Relaxed structures: P212121 BaGeO3(001) on I4/mmm Ba2ZrO4(001)

4 cells of BaGeO3(001) on 6 of Ba2ZrO4(001), with [010] along [1-10]; the film is strained by +3.8% and −3.5% in the plane and +0.1% along its normal. The learned potential PET-MAD placed the film on the substrate, for up to three pairs of terminations. DFT then relaxed up to 6 Å on each side of the interface, with the rest of the substrate held and the rest of the film rigid, and the same atoms of each slab alone.

The interface (60 Ba, 24 Ge, 144 O and 18 Zr atoms), relaxed in r2SCAN+rVV10:
246
Lattice="4.1816 4.1816 0 -12.5449 12.5449 0 0 0 50.4" pbc="T T F"
O -0.012 4.186 6.624
O 4.17 4.186 6.624
O -4.193 8.367 6.624
O -0.012 8.367 6.624
O -8.375 12.549 6.624
O -4.193 12.549 6.624
Ba -2.087 2.093 6.743
Ba 2.094 2.093 6.743
Ba -6.269 6.275 6.743
Ba -2.087 6.275 6.743
Ba -10.451 10.457 6.743
Ba -6.269 10.457 6.743
Zr -0.003 0.002 8.689
O -0.007 2.093 8.694
Zr -4.185 4.184 8.689
O -2.095 4.179 8.692
Zr -0.003 4.184 8.689
O 2.086 4.179 8.692
O -4.188 6.275 8.694
O -0.007 6.275 8.694
Zr -8.366 8.366 8.689
O -6.277 8.36 8.692
Zr -4.185 8.366 8.689
O -2.096 8.36 8.692
O -8.37 10.456 8.694
O -4.188 10.457 8.694
O -10.459 12.542 8.692
Zr -8.366 12.547 8.689
O -6.277 12.542 8.692
O -8.37 14.638 8.694
Ba 2.088 2.091 10.697
Ba -2.094 6.273 10.697
Ba 2.088 6.273 10.697
Ba -6.276 10.454 10.697
Ba -2.094 10.454 10.697
Ba -6.276 14.636 10.697
O -0.005 0.008 10.839
O -4.187 4.19 10.839
O -0.005 4.19 10.839
O -8.369 8.371 10.839
O -4.187 8.371 10.839
O -8.369 12.553 10.839
O -2.091 2.091 13.302
O 2.091 2.091 13.302
O -6.272 6.272 13.302
O -2.091 6.272 13.302
O -10.454 10.454 13.302
O -6.272 10.454 13.302
Ba 0 0 13.438
Ba -4.182 4.182 13.438
Ba 0 4.182 13.438
Ba -8.363 8.363 13.438
Ba -4.182 8.363 13.438
Ba -8.363 12.545 13.438
Zr -2.091 2.091 15.421
O 0 2.091 15.421
Zr 2.091 2.091 15.421
O -2.091 4.182 15.421
O 2.091 4.182 15.421
Zr -6.272 6.272 15.421
O -4.182 6.272 15.421
Zr -2.091 6.272 15.421
O 0 6.272 15.421
O -6.272 8.363 15.421
O -2.091 8.363 15.421
Zr -10.454 10.454 15.421
O -8.363 10.454 15.421
Zr -6.272 10.454 15.421
O -4.182 10.454 15.421
O -10.454 12.545 15.421
O -6.272 12.545 15.421
O -8.363 14.636 15.421
Ba 0 0 17.403
Ba -4.182 4.182 17.403
Ba 0 4.182 17.403
Ba -8.363 8.363 17.403
Ba -4.182 8.363 17.403
Ba -8.363 12.545 17.403
O -2.091 2.091 17.539
O 2.091 2.091 17.539
O -6.272 6.272 17.539
O -2.091 6.272 17.539
O -10.454 10.454 17.539
O -6.272 10.454 17.539
O 0.019 0.178 20
O -4.006 4.222 20.014
O -4.349 8.329 20.007
O -8.406 12.37 19.992
Ba 2.04 2.083 20.137
O -0.065 4.101 20.091
Ba -2.098 6.22 20.144
Ba -6.239 6.307 20.141
O -8.286 8.429 20.056
Ba -6.292 10.424 20.142
Ba -10.393 10.46 20.124
Ba -2.077 2.125 20.168
O -2.091 8.382 21.877
O -8.377 14.633 21.855
O -6.27 12.56 22.036
O 2.103 4.213 22.133
O -0.04 6.268 22.086
Zr -4.126 8.352 22.126
O -4.214 10.447 22.094
O -10.443 12.53 22.124
Zr -8.344 12.569 22.13
Zr -8.344 16.679 22.11
Zr 0.02 4.212 22.206
O -4.146 6.272 22.15
Zr -0.015 8.345 22.177
Zr -4.205 12.519 22.163
O 0.033 2.086 22.344
O -6.274 8.349 22.312
O -8.303 10.445 22.31
O -2.081 4.111 22.369
Ba -6.253 6.317 24.105
Ba -2.105 6.253 24.124
Ba -6.236 10.332 24.063
Ba -10.412 10.469 24.065
Ba -10.456 14.62 24.102
Ba -1.874 1.991 24.167
O -3.928 8.432 24.214
O -0.391 8.381 24.179
O -8.326 12.877 24.173
O -8.373 16.402 24.174
O 0.191 4.413 24.327
O -4.464 12.352 24.277
O -9.881 10.479 26.635
O -6.678 7.147 26.657
O -2.119 5.781 26.77
O 1.438 2.616 26.862
O 3.216 5.017 26.892
Ba -5.071 12.006 26.939
Ba 0.544 5.082 26.951
Ba -8.421 14.906 27.002
Ba -2.345 8.474 27.056
O 0.111 7.687 27.34
O -4.833 9.434 27.565
Ge 0.415 1.488 27.663
O -7.769 12.469 27.747
Ge -2.81 4.569 27.783
Ge -5.702 7.963 27.81
Ge -8.828 11.113 27.839
O -10.915 12.749 28.076
O -1.32 3.612 28.192
O -4.377 6.795 28.207
O -7.723 9.702 28.153
O 0.092 1.809 29.412
O -3.06 4.992 29.525
O -6.368 7.902 29.492
O -9.525 11.039 29.509
Ge -1.373 2.79 29.79
Ge -4.534 5.994 29.81
Ge -7.715 9.05 29.837
Ge -10.911 12.16 29.78
O -1.715 9.102 29.876
O -8.139 15.346 29.939
O 1.444 5.936 30.002
O -4.918 12.233 30.07
Ba -1.057 6.553 30.606
Ba -4.273 9.684 30.588
Ba -7.424 12.775 30.597
Ba 1.974 3.363 30.69
O -10.339 13.181 31.049
O -0.815 3.787 31.094
O -4.017 6.979 31.132
O -7.102 10.081 31.076
O 2.728 4.39 32.942
O -0.408 7.526 32.942
O -3.545 10.662 32.942
O -6.681 13.798 32.942
Ba -1.827 3.028 33.425
Ba -4.963 6.164 33.425
Ba -8.099 9.3 33.425
Ba -11.235 12.437 33.425
O 0.737 2.378 34.074
O -2.399 5.514 34.074
O -5.535 8.651 34.074
O -8.671 11.787 34.074
Ge 1.741 3.782 34.224
Ge -1.395 6.918 34.224
Ge -4.532 10.054 34.224
Ge -7.668 13.19 34.224
O 0.596 5.144 34.556
O -2.54 8.28 34.556
O -5.676 11.417 34.556
O -8.812 14.553 34.556
O 2.45 3.868 35.881
O -0.686 7.004 35.881
O -3.823 10.14 35.881
O -6.959 13.276 35.881
Ge 0.666 5.852 36.214
Ge -2.47 8.989 36.214
Ge -5.606 12.125 36.214
Ge -8.742 15.261 36.214
O -2.136 2.705 36.372
O -5.272 5.842 36.372
O -8.409 8.978 36.372
O -11.545 12.114 36.372
Ba 0.368 2.111 37.009
Ba -2.768 5.247 37.009
Ba -5.904 8.384 37.009
Ba -9.041 11.52 37.009
O 0.088 4.836 37.488
O -3.048 7.973 37.488
O -6.184 11.109 37.488
O -9.321 14.245 37.488
O -0.397 1.136 39.339
O -3.533 4.272 39.339
O -6.669 7.408 39.339
O -9.806 10.545 39.339
Ba 1.059 5.593 39.836
Ba -2.077 8.729 39.836
Ba -5.213 11.866 39.836
Ba -8.35 15.002 39.836
O 1.624 3.08 40.541
O -1.512 6.216 40.541
O -4.648 9.352 40.541
O -7.785 12.488 40.541
Ge 0.598 1.68 40.641
Ge -2.538 4.816 40.641
Ge -5.674 7.952 40.641
Ge -8.81 11.089 40.641
O -1.421 3.43 40.924
O -4.557 6.567 40.924
O -7.693 9.703 40.924
O -10.829 12.839 40.924
O -0.111 1.609 42.289
O -3.247 4.745 42.289
O -6.383 7.882 42.289
O -9.519 11.018 42.289
Ge -1.426 2.824 42.643
Ge -4.562 5.961 42.643
Ge -7.699 9.097 42.643
Ge -10.835 12.233 42.643
O 1.373 5.991 42.848
O -1.763 9.127 42.848
O -4.9 12.263 42.848
O -8.036 15.399 42.848
Ba 1.968 3.383 43.335
Ba -1.169 6.519 43.335
Ba -4.305 9.656 43.335
Ba -7.441 12.792 43.335
O -0.708 3.928 43.733
O -3.844 7.064 43.733
O -6.98 10.2 43.733
O -10.117 13.337 43.733

The strained slab of P212121 BaGeO3(001) alone (24 Ba, 24 Ge and 72 O atoms), relaxed in r2SCAN+rVV10:
120
Lattice="4.1816 4.1816 0 -12.5449 12.5449 0 0 0 30.24" pbc="T T F"
O -0.468 0.98 6.593
O -3.604 4.117 6.593
O -6.74 7.252 6.593
O -9.876 10.389 6.593
Ba 1.112 5.617 7.015
Ba -2.024 8.754 7.014
Ba -5.16 11.89 7.015
Ba -8.297 15.026 7.015
O 1.645 3.074 7.499
O -1.491 6.21 7.5
O -4.627 9.347 7.498
O -7.763 12.483 7.501
Ge 0.628 1.692 7.697
Ge -2.508 4.828 7.697
Ge -5.644 7.964 7.696
Ge -8.78 11.1 7.698
O -1.3 3.506 8.055
O -4.436 6.643 8.055
O -7.572 9.778 8.055
O -10.709 12.915 8.055
O 0.012 1.676 9.411
O -3.124 4.812 9.411
O -6.26 7.949 9.41
O -9.397 11.084 9.411
Ge -1.373 2.793 9.703
Ge -4.509 5.929 9.703
Ge -7.646 9.066 9.703
Ge -10.782 12.202 9.703
O 1.409 5.951 9.797
O -1.728 9.087 9.796
O -4.864 12.223 9.797
O -8.001 15.36 9.797
Ba 2.033 3.376 10.503
Ba -1.103 6.512 10.503
Ba -4.239 9.648 10.503
Ba -7.375 12.784 10.503
O -0.82 3.792 10.998
O -3.956 6.928 10.998
O -7.092 10.064 10.998
O -10.228 13.2 10.998
O 2.757 4.384 12.842
O -0.379 7.52 12.842
O -3.516 10.656 12.842
O -6.652 13.793 12.842
Ba -1.798 3.022 13.324
Ba -4.934 6.158 13.324
Ba -8.07 9.295 13.324
Ba -11.206 12.431 13.324
O 0.766 2.373 13.974
O -2.37 5.509 13.974
O -5.506 8.645 13.974
O -8.642 11.781 13.974
Ge 1.77 3.776 14.124
Ge -1.366 6.912 14.124
Ge -4.503 10.049 14.124
Ge -7.639 13.185 14.124
O 0.625 5.139 14.455
O -2.511 8.275 14.455
O -5.647 11.411 14.455
O -8.783 14.547 14.455
O 2.479 3.862 15.781
O -0.657 6.998 15.781
O -3.794 10.134 15.781
O -6.93 13.271 15.781
Ge 0.695 5.847 16.114
Ge -2.441 8.983 16.114
Ge -5.577 12.119 16.114
Ge -8.713 15.255 16.114
O -2.107 2.7 16.272
O -5.244 5.836 16.272
O -8.38 8.972 16.272
O -11.516 12.108 16.272
Ba 0.397 2.106 16.909
Ba -2.739 5.242 16.909
Ba -5.876 8.378 16.909
Ba -9.012 11.514 16.909
O 0.117 4.831 17.388
O -3.019 7.967 17.388
O -6.155 11.103 17.388
O -9.292 14.239 17.388
O -0.368 1.13 19.239
O -3.504 4.267 19.239
O -6.64 7.403 19.239
O -9.777 10.539 19.239
Ba 1.088 5.587 19.736
Ba -2.048 8.724 19.736
Ba -5.184 11.86 19.736
Ba -8.321 14.996 19.736
O 1.653 3.074 20.441
O -1.483 6.21 20.441
O -4.619 9.346 20.441
O -7.756 12.482 20.441
Ge 0.627 1.674 20.541
Ge -2.509 4.811 20.541
Ge -5.645 7.947 20.541
Ge -8.781 11.083 20.541
O -1.392 3.425 20.823
O -4.528 6.561 20.823
O -7.664 9.697 20.823
O -10.8 12.834 20.823
O -0.082 1.603 22.188
O -3.218 4.74 22.188
O -6.354 7.876 22.188
O -9.49 11.012 22.188
Ge -1.397 2.819 22.542
Ge -4.533 5.955 22.542
Ge -7.67 9.091 22.542
Ge -10.806 12.227 22.542
O 1.402 5.985 22.747
O -1.734 9.121 22.747
O -4.871 12.257 22.747
O -8.007 15.393 22.747
Ba 1.997 3.377 23.235
Ba -1.14 6.514 23.235
Ba -4.276 9.65 23.235
Ba -7.412 12.786 23.235
O -0.679 3.922 23.633
O -3.815 7.059 23.633
O -6.951 10.195 23.633
O -10.088 13.331 23.633
